Relaxed crystal structures

AlGe2 (Pmma), relaxed in r2SCAN:
{"group": "Pmma", "cell": {"a": 4.05, "b": 3.923, "c": 15.816}, "sites": [["Ge", "2e", 0.25, 0, 0.0444], ["Ge", "2f", 0.25, 0.5, 0.1362], ["Ge", "2f", 0.75, 0.5, 0.2252], ["Ge", "2e", 0.75, 0, 0.324], ["Al", "2e", 0.25, 0, 0.4263], ["Al", "2f", 0.75, 0.5, 0.4468]]}

GaGe2 (Pmma), relaxed in r2SCAN:
{"group": "Pmma", "cell": {"a": 4.045, "b": 3.982, "c": 16.015}, "sites": [["Ge", "2e", 0.25, 0, 0.044], ["Ge", "2f", 0.25, 0.5, 0.1338], ["Ge", "2f", 0.75, 0.5, 0.222], ["Ge", "2e", 0.75, 0, 0.3146], ["Ga", "2e", 0.25, 0, 0.4115], ["Ga", "2f", 0.75, 0.5, 0.4512]]}

AlGe2 (Pmma), relaxed in r2SCAN:
{"group": "Pmma", "cell": {"a": 4.021, "b": 3.985, "c": 46.519}, "sites": [["Ge", "2e", 0.25, 0, 0.0152], ["Ge", "2f", 0.25, 0.5, 0.0459], ["Ge", "2f", 0.75, 0.5, 0.0763], ["Ge", "2e", 0.75, 0, 0.107], ["Ge", "2e", 0.25, 0, 0.1375], ["Ge", "2f", 0.25, 0.5, 0.1682], ["Ge", "2f", 0.75, 0.5, 0.1986], ["Ge", "2e", 0.75, 0, 0.2293], ["Ge", "2e", 0.25, 0, 0.2597], ["Ge", "2f", 0.25, 0.5, 0.2905], ["Ge", "2f", 0.75, 0.5, 0.3211], ["Ge", "2e", 0.75, 0, 0.3548], ["Al", "2e", 0.25, 0, 0.3907], ["Al", "2f", 0.75, 0.5, 0.3953], ["Al", "2e", 0.75, 0, 0.4368], ["Al", "2f", 0.25, 0.5, 0.4351], ["Al", "2e", 0.25, 0, 0.4784], ["Al", "2f", 0.75, 0.5, 0.4788]]}
